Relaxed structures from a DFT study of CF3C(O)CC(O)CFO adsorbed on Cu(111)

They can include metastable forms and reference structures, such as a clean host or a free molecule. Learned potentials proposed many of the starting structures, and made any amorphous part.

A slab (C5Cu100F4O3), relaxed in rev-vdW-DF2 with the first 50 atoms held:
112
Lattice="12.7551 0 0 -6.3776 11.0463 0 0 0 25" pbc="T T F"
Cu 1.275 0.736 6
Cu 3.826 0.736 6
Cu 6.378 0.736 6
Cu 8.929 0.736 6
Cu 11.48 0.736 6
Cu 0 2.946 6
Cu 2.551 2.946 6
Cu 5.102 2.946 6
Cu 7.653 2.946 6
Cu 10.204 2.946 6
Cu -1.276 5.155 6
Cu 1.275 5.155 6
Cu 3.826 5.155 6
Cu 6.378 5.155 6
Cu 8.929 5.155 6
Cu -2.551 7.364 6
Cu 0 7.364 6
Cu 2.551 7.364 6
Cu 5.102 7.364 6
Cu 7.653 7.364 6
Cu -3.827 9.573 6
Cu -1.276 9.573 6
Cu 1.275 9.573 6
Cu 3.826 9.573 6
Cu 6.378 9.573 6
Cu 0 0 8.083
Cu 2.551 0 8.083
Cu 5.102 0 8.083
Cu 7.653 0 8.083
Cu 10.204 0 8.083
Cu -1.276 2.209 8.083
Cu 1.276 2.209 8.083
Cu 3.826 2.209 8.083
Cu 6.378 2.209 8.083
Cu 8.929 2.209 8.083
Cu -2.551 4.418 8.083
Cu 0 4.418 8.083
Cu 2.551 4.418 8.083
Cu 5.102 4.418 8.083
Cu 7.653 4.418 8.083
Cu -3.827 6.628 8.083
Cu -1.276 6.628 8.083
Cu 1.275 6.628 8.083
Cu 3.826 6.628 8.083
Cu 6.378 6.628 8.083
Cu -5.102 8.837 8.083
Cu -2.551 8.837 8.083
Cu 0 8.837 8.083
Cu 2.551 8.837 8.083
Cu 5.102 8.837 8.083
Cu 2.554 1.487 10.145
Cu 10.198 1.476 10.144
Cu -1.281 3.681 10.146
Cu -0.009 5.882 10.147
Cu 2.545 5.887 10.144
Cu -3.82 8.109 10.138
Cu -1.275 8.088 10.132
Cu 1.265 8.089 10.14
Cu 3.81 8.107 10.14
Cu 6.368 8.113 10.14
Cu -5.102 10.322 10.148
Cu -2.544 10.319 10.14
Cu 2.542 10.307 10.141
Cu -0.003 1.48 10.152
Cu 5.122 1.493 10.198
Cu 7.642 1.462 10.162
Cu 1.277 3.685 10.15
Cu 3.858 3.677 10.189
Cu 6.384 3.694 10.177
Cu 8.903 3.68 10.193
Cu -2.574 5.876 10.173
Cu 5.103 5.896 10.154
Cu 7.654 5.897 10.156
Cu -0.003 10.315 10.154
Cu 5.096 10.318 10.15
Cu 3.796 0.743 12.178
Cu 8.969 0.694 12.199
Cu 11.489 0.747 12.219
Cu 1.273 0.759 12.214
Cu 7.659 2.824 12.239
Cu 10.216 2.93 12.205
Cu 0.002 2.955 12.216
Cu 2.559 2.961 12.217
Cu -1.286 5.147 12.217
Cu 1.26 5.156 12.215
Cu 3.789 5.195 12.216
Cu 6.319 5.303 12.196
Cu -0.012 7.348 12.207
Cu -2.557 7.374 12.203
Cu 2.537 7.361 12.213
Cu 5.068 7.433 12.196
Cu 7.655 7.472 12.163
Cu -1.304 9.521 12.177
Cu 1.296 9.52 12.19
Cu -3.827 9.604 12.209
Cu 3.826 9.581 12.215
Cu 6.37 9.614 12.213
Cu 6.383 0.608 12.254
Cu 5.126 3.034 12.34
Cu 8.935 5.191 12.268
O 7.489 5.109 13.844
C 6.409 2.967 13.946
O 6.012 0.642 14.25
C 7.316 3.927 14.396
C 6.03 1.819 14.701
C 8.243 3.561 15.523
F 9.115 4.56 15.808
F 3.983 1.804 15.861
C 5.318 1.982 16.068
O 8.266 2.526 16.121
F 5.48 3.207 16.609
F 5.725 1.062 16.951

A slab (C5Cu100F4O3), relaxed in rev-vdW-DF2 with the first 50 atoms held:
112
Lattice="12.7551 0 0 -6.3776 11.0463 0 0 0 25" pbc="T T F"
Cu 1.275 0.736 6
Cu 3.826 0.736 6
Cu 6.378 0.736 6
Cu 8.929 0.736 6
Cu 11.48 0.736 6
Cu 0 2.946 6
Cu 2.551 2.946 6
Cu 5.102 2.946 6
Cu 7.653 2.946 6
Cu 10.204 2.946 6
Cu -1.276 5.155 6
Cu 1.275 5.155 6
Cu 3.826 5.155 6
Cu 6.378 5.155 6
Cu 8.929 5.155 6
Cu -2.551 7.364 6
Cu 0 7.364 6
Cu 2.551 7.364 6
Cu 5.102 7.364 6
Cu 7.653 7.364 6
Cu -3.827 9.573 6
Cu -1.276 9.573 6
Cu 1.275 9.573 6
Cu 3.826 9.573 6
Cu 6.378 9.573 6
Cu 0 0 8.083
Cu 2.551 0 8.083
Cu 5.102 0 8.083
Cu 7.653 0 8.083
Cu 10.204 0 8.083
Cu -1.276 2.209 8.083
Cu 1.276 2.209 8.083
Cu 3.826 2.209 8.083
Cu 6.378 2.209 8.083
Cu 8.929 2.209 8.083
Cu -2.551 4.418 8.083
Cu 0 4.418 8.083
Cu 2.551 4.418 8.083
Cu 5.102 4.418 8.083
Cu 7.653 4.418 8.083
Cu -3.827 6.628 8.083
Cu -1.276 6.628 8.083
Cu 1.275 6.628 8.083
Cu 3.826 6.628 8.083
Cu 6.378 6.628 8.083
Cu -5.102 8.837 8.083
Cu -2.551 8.837 8.083
Cu 0 8.837 8.083
Cu 2.551 8.837 8.083
Cu 5.102 8.837 8.083
Cu 0.014 1.474 10.139
Cu 2.562 1.474 10.147
Cu 5.101 1.476 10.146
Cu 7.652 1.473 10.141
Cu 10.211 1.473 10.139
Cu -1.273 3.669 10.135
Cu 1.282 3.684 10.14
Cu 3.821 3.691 10.149
Cu 8.924 3.678 10.147
Cu -2.559 5.881 10.141
Cu 5.089 5.893 10.147
Cu 7.642 5.89 10.149
Cu -3.842 8.106 10.138
Cu 6.362 8.106 10.143
Cu -5.094 10.321 10.134
Cu 6.371 3.684 10.151
Cu -0.008 5.891 10.152
Cu 2.541 5.927 10.189
Cu -1.285 8.104 10.155
Cu 1.256 8.105 10.179
Cu 3.795 8.111 10.198
Cu -2.529 10.302 10.174
Cu 0.014 10.294 10.194
Cu 2.564 10.308 10.164
Cu 5.097 10.31 10.154
Cu 1.293 0.746 12.209
Cu 3.834 0.742 12.219
Cu 6.38 0.768 12.199
Cu 8.942 0.807 12.189
Cu 11.513 0.792 12.188
Cu 0.006 2.945 12.207
Cu 2.554 2.942 12.211
Cu 5.089 2.956 12.213
Cu 7.634 2.961 12.214
Cu 10.194 2.951 12.209
Cu -1.325 5.095 12.191
Cu 1.26 5.111 12.208
Cu 8.891 5.136 12.212
Cu 3.804 5.168 12.219
Cu 6.353 5.152 12.218
Cu -0.107 7.237 12.19
Cu -2.651 7.319 12.163
Cu 5.104 7.344 12.186
Cu 7.621 7.357 12.213
Cu -3.834 9.573 12.206
Cu 6.435 9.586 12.178
Cu 1.379 9.662 12.248
Cu 2.449 7.354 12.344
Cu -1.308 9.574 12.271
Cu 3.937 9.651 12.253
O -0.516 8.327 13.83
C 1.868 8.521 13.95
O 4.108 9.263 14.241
C 0.573 8.809 14.389
C 3.06 8.726 14.693
C 0.276 9.815 15.471
F 4.017 6.965 15.941
O -0.798 10.146 15.861
F 1.419 10.38 15.983
C 3.237 8.069 16.084
F 2.067 7.671 16.628
F 3.845 8.901 16.942

A slab (C5Cu100F4O3), relaxed in rev-vdW-DF2 with the first 50 atoms held:
112
Lattice="12.7551 0 0 -6.3776 11.0463 0 0 0 25" pbc="T T F"
Cu 1.275 0.736 6
Cu 3.826 0.736 6
Cu 6.378 0.736 6
Cu 8.929 0.736 6
Cu 11.48 0.736 6
Cu 0 2.946 6
Cu 2.551 2.946 6
Cu 5.102 2.946 6
Cu 7.653 2.946 6
Cu 10.204 2.946 6
Cu -1.276 5.155 6
Cu 1.275 5.155 6
Cu 3.826 5.155 6
Cu 6.378 5.155 6
Cu 8.929 5.155 6
Cu -2.551 7.364 6
Cu 0 7.364 6
Cu 2.551 7.364 6
Cu 5.102 7.364 6
Cu 7.653 7.364 6
Cu -3.827 9.573 6
Cu -1.276 9.573 6
Cu 1.275 9.573 6
Cu 3.826 9.573 6
Cu 6.378 9.573 6
Cu 0 0 8.083
Cu 2.551 0 8.083
Cu 5.102 0 8.083
Cu 7.653 0 8.083
Cu 10.204 0 8.083
Cu -1.276 2.209 8.083
Cu 1.276 2.209 8.083
Cu 3.826 2.209 8.083
Cu 6.378 2.209 8.083
Cu 8.929 2.209 8.083
Cu -2.551 4.418 8.083
Cu 0 4.418 8.083
Cu 2.551 4.418 8.083
Cu 5.102 4.418 8.083
Cu 7.653 4.418 8.083
Cu -3.827 6.628 8.083
Cu -1.276 6.628 8.083
Cu 1.275 6.628 8.083
Cu 3.826 6.628 8.083
Cu 6.378 6.628 8.083
Cu -5.102 8.837 8.083
Cu -2.551 8.837 8.083
Cu 0 8.837 8.083
Cu 2.551 8.837 8.083
Cu 5.102 8.837 8.083
Cu 2.541 1.477 10.146
Cu 5.089 1.48 10.141
Cu 1.27 3.68 10.149
Cu 3.832 3.693 10.139
Cu 6.381 3.687 10.144
Cu -2.56 5.886 10.144
Cu -0.001 5.883 10.14
Cu 2.561 5.894 10.137
Cu 5.109 5.899 10.148
Cu 7.652 5.891 10.149
Cu -1.282 8.095 10.148
Cu 1.275 8.093 10.138
Cu 3.831 8.106 10.137
Cu 6.374 8.111 10.149
Cu -5.109 10.313 10.149
Cu -0.009 10.309 10.147
Cu -0.013 1.483 10.18
Cu 7.652 1.469 10.158
Cu 10.19 1.466 10.194
Cu -1.281 3.66 10.189
Cu 8.951 3.662 10.184
Cu -3.833 8.101 10.151
Cu -2.559 10.31 10.15
Cu 2.544 10.317 10.153
Cu 5.099 10.35 10.186
Cu 1.3 0.718 12.204
Cu 3.812 0.729 12.214
Cu 6.304 0.73 12.19
Cu 8.804 0.687 12.222
Cu 0.114 2.982 12.226
Cu 2.611 2.95 12.186
Cu 5.103 2.956 12.211
Cu 7.611 2.961 12.205
Cu -1.288 5.186 12.174
Cu 1.307 5.204 12.179
Cu 3.839 5.169 12.208
Cu 6.374 5.166 12.216
Cu 8.922 5.152 12.214
Cu -2.568 7.362 12.213
Cu -0.015 7.357 12.208
Cu 2.555 7.37 12.204
Cu 5.104 7.371 12.213
Cu 7.644 7.367 12.213
Cu 1.225 9.52 12.181
Cu 3.825 9.545 12.176
Cu -3.837 9.565 12.217
Cu -1.303 9.56 12.211
Cu 6.371 9.586 12.219
Cu 11.488 0.777 12.331
Cu 10.161 2.916 12.33
C 10.808 1.866 14.008
O 8.949 0.38 14.181
O -0.019 3.251 14.197
C 9.968 0.951 14.688
C -1.088 2.772 14.681
F -1.661 4.821 15.695
C -1.497 3.503 15.989
C 10.392 0.443 16.057
O 11.49 0.492 16.522
F 10.086 3.072 16.513
F 2.987 10.906 16.714
F -0.548 3.402 16.93

A slab (C5Cu100F4O3), relaxed in rev-vdW-DF2 with the first 50 atoms held:
112
Lattice="12.7551 0 0 -6.3776 11.0463 0 0 0 25" pbc="T T F"
Cu 1.275 0.736 6
Cu 3.826 0.736 6
Cu 6.378 0.736 6
Cu 8.929 0.736 6
Cu 11.48 0.736 6
Cu 0 2.946 6
Cu 2.551 2.946 6
Cu 5.102 2.946 6
Cu 7.653 2.946 6
Cu 10.204 2.946 6
Cu -1.276 5.155 6
Cu 1.275 5.155 6
Cu 3.826 5.155 6
Cu 6.378 5.155 6
Cu 8.929 5.155 6
Cu -2.551 7.364 6
Cu 0 7.364 6
Cu 2.551 7.364 6
Cu 5.102 7.364 6
Cu 7.653 7.364 6
Cu -3.827 9.573 6
Cu -1.276 9.573 6
Cu 1.275 9.573 6
Cu 3.826 9.573 6
Cu 6.378 9.573 6
Cu 0 0 8.083
Cu 2.551 0 8.083
Cu 5.102 0 8.083
Cu 7.653 0 8.083
Cu 10.204 0 8.083
Cu -1.276 2.209 8.083
Cu 1.276 2.209 8.083
Cu 3.826 2.209 8.083
Cu 6.378 2.209 8.083
Cu 8.929 2.209 8.083
Cu -2.551 4.418 8.083
Cu 0 4.418 8.083
Cu 2.551 4.418 8.083
Cu 5.102 4.418 8.083
Cu 7.653 4.418 8.083
Cu -3.827 6.628 8.083
Cu -1.276 6.628 8.083
Cu 1.275 6.628 8.083
Cu 3.826 6.628 8.083
Cu 6.378 6.628 8.083
Cu -5.102 8.837 8.083
Cu -2.551 8.837 8.083
Cu 0 8.837 8.083
Cu 2.551 8.837 8.083
Cu 5.102 8.837 8.083
Cu 0.014 1.474 10.139
Cu 2.562 1.474 10.147
Cu 5.101 1.476 10.146
Cu 7.652 1.473 10.141
Cu 10.211 1.473 10.139
Cu -1.273 3.669 10.135
Cu 1.282 3.684 10.14
Cu 3.821 3.691 10.149
Cu 8.924 3.678 10.147
Cu -2.559 5.881 10.14
Cu 5.089 5.893 10.147
Cu 7.641 5.89 10.149
Cu -3.842 8.106 10.138
Cu 6.362 8.106 10.143
Cu -5.094 10.321 10.134
Cu 6.371 3.684 10.151
Cu -0.008 5.891 10.152
Cu 2.541 5.927 10.189
Cu -1.285 8.104 10.155
Cu 1.256 8.105 10.179
Cu 3.795 8.111 10.198
Cu -2.529 10.302 10.174
Cu 0.014 10.294 10.194
Cu 2.564 10.308 10.164
Cu 5.097 10.31 10.153
Cu 1.293 0.746 12.209
Cu 3.833 0.742 12.219
Cu 6.38 0.768 12.199
Cu 8.942 0.808 12.189
Cu 11.513 0.792 12.188
Cu 0.005 2.945 12.207
Cu 2.554 2.942 12.211
Cu 5.088 2.956 12.213
Cu 7.634 2.961 12.213
Cu 10.194 2.951 12.209
Cu -1.325 5.095 12.191
Cu 1.259 5.111 12.208
Cu 8.891 5.136 12.212
Cu 3.804 5.168 12.218
Cu 6.353 5.152 12.218
Cu -0.107 7.237 12.19
Cu -2.651 7.319 12.163
Cu 5.104 7.344 12.186
Cu 7.621 7.357 12.213
Cu -3.834 9.573 12.206
Cu 6.435 9.586 12.178
Cu 1.38 9.663 12.248
Cu 2.449 7.353 12.344
Cu -1.309 9.574 12.27
Cu 3.937 9.651 12.253
O -0.515 8.332 13.828
C 1.869 8.521 13.95
O 4.109 9.263 14.241
C 0.574 8.816 14.385
C 3.061 8.728 14.693
C 0.278 9.832 15.458
O -0.796 10.174 15.839
F 4.012 6.967 15.946
F 1.422 10.391 15.974
C 3.234 8.073 16.085
F 2.062 7.68 16.63
F 3.844 8.906 16.942
